Relaxed surfaces of Ta3C2Au2 (R-3m)

Miller indices refer to the conventional cell with roughly a = 3.1 Å, c = 35.1 Å. A slab's termination, or an adsorbate's site, needn't be the most stable one. Unless it was free, the lattice is the bulk crystal's, which may come from another functional.

A (0001) slab (2 Au, 2 C and 3 Ta atoms), relaxed in r2SCAN:
7
Lattice="3.1242 0 0 -1.5621 2.7056 0 0 0 24.331" pbc="T T F"
Au 0 0 7.467
Ta 1.562 0.902 9.638
C 0 0 10.844
Ta 0 1.804 12.166
C 1.562 0.902 13.487
Ta 0 0 14.693
Au 1.562 0.902 16.864
